Relaxed structures: Fm-3m NaH(100) on I-42d CuInS2(101)

9 cells of NaH(100) on 3 of CuInS2(101), with [01-2] along [1-3-1]; the film is strained by +3.6% and −3.3% in the plane and +0.2% along its normal. The learned potential PET-MAD placed the film on the substrate, for up to three pairs of terminations. DFT then relaxed up to 6 Å on each side of the interface, with the rest of the substrate held and the rest of the film rigid, and the same atoms of each slab alone.

The interface (30 Cu, 72 H, 30 In, 72 Na and 60 S atoms), relaxed in r2SCAN+rVV10:
264
Lattice="8.2456 6.1944 0 -8.2456 6.1944 0 0 0 56" pbc="T T F"
S 1.465 2.058 6.635
S -1.284 8.253 6.635
S 4.213 8.253 6.635
Cu -0.006 0.662 7.272
Cu -2.754 6.857 7.272
Cu 2.743 6.857 7.272
Cu 0.31 3.42 7.923
Cu -2.439 9.614 7.923
Cu 3.059 9.614 7.923
S -4.255 5.568 8.102
S 1.242 5.568 8.102
S 6.739 5.568 8.102
In -5.601 7.635 8.683
In -0.104 7.635 8.683
In 5.393 7.635 8.683
S -1.273 3.237 9.467
S 4.224 3.237 9.467
S 1.476 9.432 9.467
In -2.747 5.154 10.051
In 2.75 5.154 10.051
In 0.001 11.348 10.051
S -6.851 7.053 10.79
S -1.354 7.053 10.79
S 4.143 7.053 10.79
Cu 0.013 2.629 11.274
Cu -2.736 8.823 11.274
Cu 2.762 8.823 11.274
S -4.282 4.486 11.885
S 1.215 4.486 11.885
S -1.534 10.68 11.885
Cu -5.497 6.339 12.501
Cu 0 6.339 12.501
Cu 5.497 6.339 12.501
S -1.374 1.927 12.974
S -4.123 8.122 12.974
S 1.374 8.122 12.974
In -2.748 3.852 13.732
In 2.748 3.852 13.732
In 0 10.046 13.732
S -6.712 5.705 14.348
S -1.215 5.705 14.348
S 4.282 5.705 14.348
In 0 1.364 14.964
In -2.748 7.559 14.964
In 2.748 7.559 14.964
S -4.123 3.289 15.723
S 1.374 3.289 15.723
S -1.374 9.483 15.723
Cu -5.497 5.071 16.196
Cu 0 5.071 16.196
Cu 5.497 5.071 16.196
S -4.282 6.925 16.811
S 1.215 6.925 16.811
S 6.712 6.925 16.811
Cu -2.748 2.584 17.427
Cu 2.748 2.584 17.427
Cu 0 8.778 17.427
S -1.374 4.367 17.9
S 4.123 4.367 17.9
S 1.374 10.561 17.9
In 0 0.097 18.659
In -2.748 6.291 18.659
In 2.749 6.291 18.659
S 1.534 1.95 19.275
S -1.215 8.144 19.275
S 4.282 8.144 19.275
In 0 3.803 19.89
In -2.748 9.998 19.89
In 2.748 9.998 19.89
S -4.123 5.728 20.649
S 1.374 5.728 20.649
S 6.871 5.728 20.649
Cu -5.497 7.51 21.122
Cu 0 7.51 21.122
Cu 5.497 7.51 21.122
S -1.534 3.17 21.738
S 3.963 3.17 21.738
S 1.215 9.364 21.738
Cu -2.748 5.023 22.354
Cu 2.748 5.023 22.354
Cu 0 11.217 22.354
S -6.871 6.806 22.826
S -1.374 6.806 22.826
S 4.123 6.806 22.826
In 0 2.536 23.585
In -2.748 8.73 23.585
In 2.748 8.73 23.585
S -3.963 4.389 24.201
S 1.534 4.389 24.201
S -1.215 10.584 24.201
In -5.497 6.243 24.817
In 0 6.243 24.817
In 5.497 6.243 24.817
S -1.358 1.952 25.568
S -4.129 8.166 25.567
S 1.368 8.168 25.59
Cu -2.676 3.765 25.991
Cu 2.829 3.821 25.999
Cu -0.003 9.973 26.106
S -6.994 5.623 26.682
S -1.52 5.616 26.697
S 3.977 5.653 26.716
Cu -0.024 1.247 27.323
Cu -2.852 7.378 27.303
Cu 2.688 7.503 27.405
S 1.351 3.086 27.579
S -4.103 3.104 27.658
S -1.558 9.252 27.666
In -5.342 5.089 28.5
In -0.017 4.914 28.559
In 5.429 5.003 28.658
In 0.502 8.861 28.862
S 7.019 6.803 29.165
S 1.557 6.73 29.272
S -3.916 6.912 29.281
In 2.638 2.494 29.591
In -2.782 2.451 29.667
S 1.356 10.595 30.291
S -1.163 4.111 30.58
S 4.096 4.269 30.639
H 1.373 2.186 30.745
H 4.218 8.393 30.858
Na -0.021 0.504 31.881
Na 3.278 6.7 32.135
Na -3.866 7.517 32.433
Na 1.437 3.718 32.493
Na -1.222 5.979 32.617
H 1.105 5.989 32.73
H 5.834 6.844 32.678
H -1.648 8.21 32.683
Na 0.677 8.62 32.746
Na -1.999 10.584 32.651
Na -3.166 3.027 32.837
H -6.121 7.383 32.823
Na -5.738 4.946 32.852
H -3.452 5.324 32.9
H 2.887 8.8 32.997
H 0.168 10.886 32.986
H 1.554 3.665 34.937
Na 1.142 6.095 35.045
Na 5.726 6.76 35.017
H -2.95 2.98 35.142
H -1.148 5.67 35.08
Na -6.234 7.427 35.057
H -3.925 7.861 35.113
Na -1.652 8.181 35.108
H -2.174 10.548 35.072
H -5.741 5.032 35.222
Na -3.463 5.407 35.169
H 3.427 6.342 35.162
H 0.615 8.459 35.174
Na 2.931 8.78 35.207
Na 0.176 10.968 35.18
H -0.263 0.984 35.263
Na -0.702 3.279 35.3
Na 3.836 4.023 35.264
Na -0.262 0.914 37.552
Na -3.011 2.979 37.552
H -0.72 3.323 37.552
Na 1.57 3.667 37.552
H 3.861 4.011 37.552
Na -5.759 5.043 37.552
H -3.469 5.388 37.552
Na -1.178 5.732 37.552
H 1.112 6.076 37.552
Na 3.402 6.42 37.552
H 5.693 6.764 37.552
H -6.217 7.452 37.552
Na -3.927 7.796 37.552
H -1.637 8.14 37.552
Na 0.654 8.485 37.552
H 2.944 8.829 37.552
Na -2.095 10.55 37.552
H 0.196 10.894 37.552
H -0.262 0.914 39.935
H -3.011 2.979 39.935
Na -0.72 3.323 39.935
H 1.57 3.667 39.935
Na 3.861 4.011 39.935
H -5.759 5.043 39.935
Na -3.469 5.388 39.935
H -1.178 5.732 39.935
Na 1.112 6.076 39.935
H 3.402 6.42 39.935
Na 5.693 6.764 39.935
Na -6.217 7.452 39.935
H -3.927 7.796 39.935
Na -1.637 8.14 39.935
H 0.654 8.485 39.935
Na 2.944 8.829 39.935
H -2.095 10.55 39.935
Na 0.196 10.894 39.935
Na -0.262 0.914 42.319
Na -3.011 2.979 42.319
H -0.72 3.323 42.319
Na 1.57 3.667 42.319
H 3.861 4.011 42.319
Na -5.759 5.043 42.319
H -3.469 5.388 42.319
Na -1.178 5.732 42.319
H 1.112 6.076 42.319
Na 3.402 6.42 42.319
H 5.693 6.764 42.319
H -6.217 7.452 42.319
Na -3.927 7.796 42.319
H -1.637 8.14 42.319
Na 0.654 8.485 42.319
H 2.944 8.829 42.319
Na -2.095 10.55 42.319
H 0.196 10.894 42.319
H -0.262 0.914 44.702
H -3.011 2.979 44.702
Na -0.72 3.323 44.702
H 1.57 3.667 44.702
Na 3.861 4.011 44.702
H -5.759 5.043 44.702
Na -3.469 5.388 44.702
H -1.178 5.732 44.702
Na 1.112 6.076 44.702
H 3.402 6.42 44.702
Na 5.693 6.764 44.702
Na -6.217 7.452 44.702
H -3.927 7.796 44.702
Na -1.637 8.14 44.702
H 0.654 8.485 44.702
Na 2.944 8.829 44.702
H -2.095 10.55 44.702
Na 0.196 10.894 44.702
Na -0.254 0.92 47.076
Na -3.003 2.985 47.076
H -0.714 3.329 47.07
Na 1.578 3.673 47.076
H 3.867 4.017 47.07
Na -5.751 5.05 47.076
H -3.463 5.393 47.07
Na -1.17 5.738 47.076
H 1.118 6.082 47.07
Na 3.411 6.426 47.076
H 5.699 6.77 47.07
H -6.211 7.458 47.07
Na -3.919 7.803 47.076
H -1.63 8.146 47.07
Na 0.662 8.491 47.076
H 2.951 8.835 47.07
Na -2.086 10.556 47.076
H 0.202 10.899 47.07
Na -0.719 3.322 49.446
Na 3.861 4.01 49.446
Na -3.468 5.387 49.446
Na 1.113 6.075 49.446
Na 5.694 6.763 49.446
Na -6.216 7.452 49.446
Na -1.636 8.14 49.446
Na 2.945 8.828 49.446
Na 0.197 10.893 49.446
H -0.265 0.913 49.463
H -3.013 2.978 49.463
H 1.568 3.666 49.463
H -5.762 5.043 49.463
H -1.181 5.731 49.463
H 3.4 6.419 49.463
H -3.929 7.796 49.463
H 0.652 8.484 49.463
H -2.097 10.549 49.463

The strained slab of Fm-3m NaH(100) alone (72 H and 72 Na atoms), relaxed in r2SCAN+rVV10:
144
Lattice="8.2456 6.1944 0 -8.2456 6.1944 0 0 0 30.24" pbc="T T F"
Na -0.242 0.924 6.805
Na -3 2.99 6.803
H -0.714 3.338 6.792
Na 1.577 3.679 6.803
H 3.866 4.024 6.789
Na -5.751 5.051 6.806
H -3.466 5.404 6.793
Na -1.173 5.748 6.81
H 1.119 6.09 6.793
Na 3.413 6.432 6.803
H 5.7 6.776 6.791
H -6.22 7.467 6.786
Na -3.921 7.811 6.803
H -1.633 8.154 6.793
Na 0.663 8.493 6.807
H 2.951 8.843 6.79
Na -2.084 10.561 6.805
H 0.202 10.905 6.792
H -0.256 0.93 9.183
H -3.007 2.997 9.183
Na -0.714 3.334 9.179
H 1.574 3.684 9.183
Na 3.87 4.024 9.177
H -5.757 5.061 9.181
Na -3.463 5.399 9.18
H -1.174 5.748 9.182
Na 1.118 6.084 9.179
H 3.407 6.436 9.182
Na 5.701 6.776 9.175
Na -6.212 7.467 9.183
H -3.925 7.814 9.182
Na -1.634 8.157 9.181
H 0.657 8.501 9.182
Na 2.951 8.84 9.181
H -2.092 10.564 9.183
Na 0.203 10.903 9.179
Na -0.257 0.928 11.543
Na -3.006 2.992 11.543
H -0.715 3.337 11.543
Na 1.575 3.681 11.543
H 3.866 4.025 11.543
Na -5.754 5.057 11.543
H -3.464 5.401 11.543
Na -1.173 5.745 11.543
H 1.117 6.09 11.543
Na 3.408 6.434 11.543
H 5.698 6.778 11.543
H -6.212 7.466 11.543
Na -3.922 7.81 11.543
H -1.631 8.154 11.543
Na 0.659 8.498 11.543
H 2.949 8.843 11.543
Na -2.09 10.563 11.543
H 0.201 10.907 11.543
H -0.257 0.928 13.927
H -3.006 2.992 13.927
Na -0.715 3.337 13.927
H 1.575 3.681 13.927
Na 3.866 4.025 13.927
H -5.754 5.057 13.927
Na -3.464 5.401 13.927
H -1.173 5.745 13.927
Na 1.117 6.09 13.927
H 3.408 6.434 13.927
Na 5.698 6.778 13.927
Na -6.212 7.466 13.927
H -3.922 7.81 13.927
Na -1.631 8.154 13.927
H 0.659 8.498 13.927
Na 2.949 8.843 13.927
H -2.09 10.563 13.927
Na 0.201 10.907 13.927
Na -0.257 0.928 16.31
Na -3.006 2.992 16.31
H -0.715 3.337 16.31
Na 1.575 3.681 16.31
H 3.866 4.025 16.31
Na -5.754 5.057 16.31
H -3.464 5.401 16.31
Na -1.173 5.745 16.31
H 1.117 6.09 16.31
Na 3.408 6.434 16.31
H 5.698 6.778 16.31
H -6.212 7.466 16.31
Na -3.922 7.81 16.31
H -1.631 8.154 16.31
Na 0.659 8.498 16.31
H 2.949 8.843 16.31
Na -2.09 10.563 16.31
H 0.201 10.907 16.31
H -0.257 0.928 18.694
H -3.006 2.992 18.694
Na -0.715 3.337 18.694
H 1.575 3.681 18.694
Na 3.866 4.025 18.694
H -5.754 5.057 18.694
Na -3.464 5.401 18.694
H -1.173 5.745 18.694
Na 1.117 6.09 18.694
H 3.408 6.434 18.694
Na 5.698 6.778 18.694
Na -6.212 7.466 18.694
H -3.922 7.81 18.694
Na -1.631 8.154 18.694
H 0.659 8.498 18.694
Na 2.949 8.843 18.694
H -2.09 10.563 18.694
Na 0.201 10.907 18.694
Na -0.249 0.934 21.067
Na -2.998 2.999 21.067
H -0.709 3.342 21.061
Na 1.583 3.687 21.067
H 3.872 4.031 21.061
Na -5.746 5.064 21.067
H -3.458 5.407 21.061
Na -1.165 5.752 21.067
H 1.123 6.095 21.061
Na 3.416 6.44 21.067
H 5.704 6.784 21.061
H -6.206 7.472 21.061
Na -3.914 7.816 21.067
H -1.625 8.16 21.061
Na 0.667 8.505 21.067
H 2.955 8.848 21.061
Na -2.081 10.57 21.067
H 0.207 10.913 21.061
Na -0.714 3.336 23.437
Na 3.866 4.024 23.437
Na -3.463 5.401 23.437
Na 1.118 6.089 23.437
Na 5.699 6.777 23.437
Na -6.212 7.465 23.437
Na -1.631 8.154 23.437
Na 2.95 8.842 23.437
Na 0.202 10.907 23.437
H -0.259 0.927 23.454
H -3.008 2.992 23.454
H 1.573 3.68 23.454
H -5.757 5.056 23.454
H -1.176 5.745 23.454
H 3.405 6.433 23.454
H -3.924 7.809 23.454
H 0.657 8.498 23.454
H -2.092 10.563 23.454

The interface (30 Cu, 72 H, 30 In, 72 Na and 60 S atoms), relaxed in r2SCAN+rVV10:
264
Lattice="8.2456 6.1944 0 -8.2456 6.1944 0 0 0 56" pbc="T T F"
S -4.144 5.666 6.698
S 1.353 5.666 6.698
S 6.85 5.666 6.698
S -1.138 3.288 7.899
S 4.359 3.288 7.899
S 1.611 9.483 7.899
In -5.107 7.411 7.982
In 0.39 7.411 7.982
In 5.887 7.411 7.982
In -2.731 5.019 8.563
In 2.766 5.019 8.563
In 0.017 11.214 8.563
S -6.98 7.021 9.48
S -1.483 7.021 9.48
S 4.014 7.021 9.48
Cu -0.102 2.672 9.838
Cu -2.851 8.867 9.838
Cu 2.646 8.867 9.838
S -4.26 4.461 10.482
S 1.237 4.461 10.482
S -1.512 10.655 10.482
Cu -5.479 6.309 11.084
Cu 0.018 6.309 11.084
Cu 5.515 6.309 11.084
S -1.388 1.922 11.594
S -4.137 8.117 11.594
S 1.36 8.117 11.594
In -2.748 3.852 12.342
In 2.748 3.852 12.342
In 0 10.046 12.342
S -6.712 5.705 12.958
S -1.215 5.705 12.958
S 4.282 5.705 12.958
In 0 1.364 13.574
In -2.748 7.559 13.574
In 2.748 7.559 13.574
S -4.123 3.289 14.332
S 1.374 3.289 14.332
S -1.374 9.483 14.332
Cu -5.497 5.071 14.805
Cu 0 5.071 14.805
Cu 5.497 5.071 14.805
S -4.282 6.925 15.421
S 1.215 6.925 15.421
S 6.712 6.925 15.421
Cu -2.748 2.584 16.037
Cu 2.748 2.584 16.037
Cu 0 8.778 16.037
S -1.374 4.367 16.51
S 4.123 4.367 16.51
S 1.374 10.561 16.51
In 0 0.097 17.268
In -2.748 6.291 17.268
In 2.749 6.291 17.268
S 1.534 1.95 17.884
S -1.215 8.144 17.884
S 4.282 8.144 17.884
In 0 3.803 18.5
In -2.748 9.998 18.5
In 2.748 9.998 18.5
S -4.123 5.728 19.259
S 1.374 5.728 19.259
S 6.871 5.728 19.259
Cu -5.497 7.51 19.732
Cu 0 7.51 19.732
Cu 5.497 7.51 19.732
S -1.534 3.17 20.347
S 3.963 3.17 20.347
S 1.215 9.364 20.347
Cu -2.748 5.023 20.963
Cu 2.748 5.023 20.963
Cu 0 11.217 20.963
S -6.871 6.806 21.436
S -1.374 6.806 21.436
S 4.123 6.806 21.436
In 0 2.536 22.195
In -2.748 8.73 22.195
In 2.748 8.73 22.195
S -3.963 4.389 22.81
S 1.534 4.389 22.81
S -1.215 10.584 22.81
In -5.497 6.243 23.426
In 0 6.243 23.426
In 5.497 6.243 23.426
S -1.374 1.972 24.185
S -4.123 8.167 24.185
S 1.374 8.167 24.185
Cu -2.748 3.755 24.658
Cu 2.748 3.755 24.658
Cu 0 9.95 24.658
S -7.031 5.609 25.274
S -1.534 5.609 25.274
S 3.963 5.609 25.274
Cu 0.002 1.265 25.877
Cu -2.728 7.479 25.88
Cu 2.747 7.463 25.886
S 1.356 3.062 26.319
S 4.135 9.236 26.343
S -1.342 9.241 26.371
In -5.506 4.931 27.108
In 5.501 4.937 27.105
In -0.01 4.961 27.114
S -4.019 6.83 27.67
S 7.022 6.812 27.708
S 1.462 6.861 27.696
In 2.667 2.482 28.336
In -2.785 2.446 28.362
In -0.06 8.707 28.452
S -1.367 4.373 29.144
S 4.108 4.397 29.11
Cu -2.445 6.335 29.131
Cu 3.074 6.386 29.114
Cu -7.845 6.402 29.153
S 1.435 10.603 29.188
S 4.087 7.995 30.238
S 1.395 1.832 30.292
S -1.468 7.962 30.277
Cu 3.052 9.954 30.638
Cu -0.11 3.43 30.741
Cu -3.247 9.27 30.683
H -4.929 4.46 32.03
Na -4.48 6.798 32.236
H -3.825 9.252 32.164
H -0.295 3.748 32.283
Na 4.84 5.708 32.282
Na 0.075 6.297 32.298
Na -2.624 3.962 32.497
Na 2.143 3.415 32.585
H 2.453 5.736 32.631
Na 1.043 10.958 32.606
Na -0.655 1.21 32.727
H -1.2 11.312 32.677
H -2.269 6.269 32.779
Na 2.93 8.019 32.81
H 0.766 8.599 32.84
Na -1.462 8.969 32.831
H -6.644 7.002 32.992
H 5.349 7.897 32.992
H 2.048 3.376 34.99
Na 2.479 5.742 35.023
Na -2.127 6.41 35.019
H -0.681 1.337 35.145
Na -0.271 3.728 35.104
H -2.573 4.044 35.077
H 4.76 5.369 35.084
H 0.184 6.08 35.062
Na -6.64 7.133 35.128
Na 5.259 7.835 35.145
H 2.962 8.2 35.125
Na 0.675 8.506 35.126
H -1.654 8.874 35.085
H 1.129 10.895 35.109
Na -1.19 11.316 35.076
Na -4.837 4.434 35.165
H -4.373 6.818 35.157
Na -3.917 9.197 35.154
Na -0.716 1.293 37.494
Na 2.033 3.358 37.494
H -0.258 3.702 37.494
Na -2.548 4.046 37.494
H -4.839 4.39 37.494
Na 4.781 5.422 37.494
H 2.491 5.767 37.494
Na 0.2 6.111 37.494
H -2.09 6.455 37.494
Na -4.38 6.799 37.494
H -6.671 7.143 37.494
H 5.239 7.831 37.494
Na 2.949 8.175 37.494
H 0.659 8.52 37.494
Na -1.632 8.864 37.494
H -3.922 9.208 37.494
Na 1.117 10.928 37.494
H -1.174 11.273 37.494
H -0.716 1.293 39.877
H 2.033 3.358 39.877
Na -0.258 3.702 39.877
H -2.548 4.046 39.877
Na -4.839 4.39 39.877
H 4.781 5.422 39.877
Na 2.491 5.767 39.877
H 0.2 6.111 39.877
Na -2.09 6.455 39.877
H -4.38 6.799 39.877
Na -6.671 7.143 39.877
Na 5.239 7.831 39.877
H 2.949 8.175 39.877
Na 0.659 8.52 39.877
H -1.632 8.864 39.877
Na -3.922 9.208 39.877
H 1.117 10.928 39.877
Na -1.174 11.273 39.877
Na -0.716 1.293 42.261
Na 2.033 3.358 42.261
H -0.258 3.702 42.261
Na -2.548 4.046 42.261
H -4.839 4.39 42.261
Na 4.781 5.422 42.261
H 2.491 5.767 42.261
Na 0.2 6.111 42.261
H -2.09 6.455 42.261
Na -4.38 6.799 42.261
H -6.671 7.143 42.261
H 5.239 7.831 42.261
Na 2.949 8.175 42.261
H 0.659 8.52 42.261
Na -1.632 8.864 42.261
H -3.922 9.208 42.261
Na 1.117 10.928 42.261
H -1.174 11.273 42.261
H -0.716 1.293 44.644
H 2.033 3.358 44.644
Na -0.258 3.702 44.644
H -2.548 4.046 44.644
Na -4.839 4.39 44.644
H 4.781 5.422 44.644
Na 2.491 5.767 44.644
H 0.2 6.111 44.644
Na -2.09 6.455 44.644
H -4.38 6.799 44.644
Na -6.671 7.143 44.644
Na 5.239 7.831 44.644
H 2.949 8.175 44.644
Na 0.659 8.52 44.644
H -1.632 8.864 44.644
Na -3.922 9.208 44.644
H 1.117 10.928 44.644
Na -1.174 11.273 44.644
Na -0.724 1.299 47.018
Na 2.025 3.364 47.018
H -0.264 3.708 47.012
Na -2.556 4.052 47.018
H -4.845 4.396 47.012
Na 4.773 5.429 47.018
H 2.485 5.772 47.012
Na 0.192 6.117 47.018
H -2.096 6.461 47.012
Na -4.389 6.805 47.018
H -6.677 7.149 47.012
H 5.233 7.837 47.012
Na 2.941 8.182 47.018
H 0.652 8.525 47.012
Na -1.64 8.87 47.018
H -3.929 9.214 47.012
Na 1.108 10.935 47.018
H -1.18 11.278 47.012
H -0.713 1.292 49.404
H 2.035 3.357 49.404
Na -0.259 3.701 49.388
H -2.546 4.045 49.404
Na -4.84 4.389 49.388
H 4.784 5.422 49.404
Na 2.49 5.766 49.388
H 0.203 6.11 49.404
Na -2.091 6.454 49.388
H -4.378 6.798 49.404
Na -6.672 7.142 49.388
Na 5.238 7.831 49.388
H 2.951 8.175 49.404
Na 0.658 8.519 49.388
H -1.63 8.863 49.404
Na -3.923 9.207 49.388
H 1.119 10.928 49.404
Na -1.175 11.272 49.388
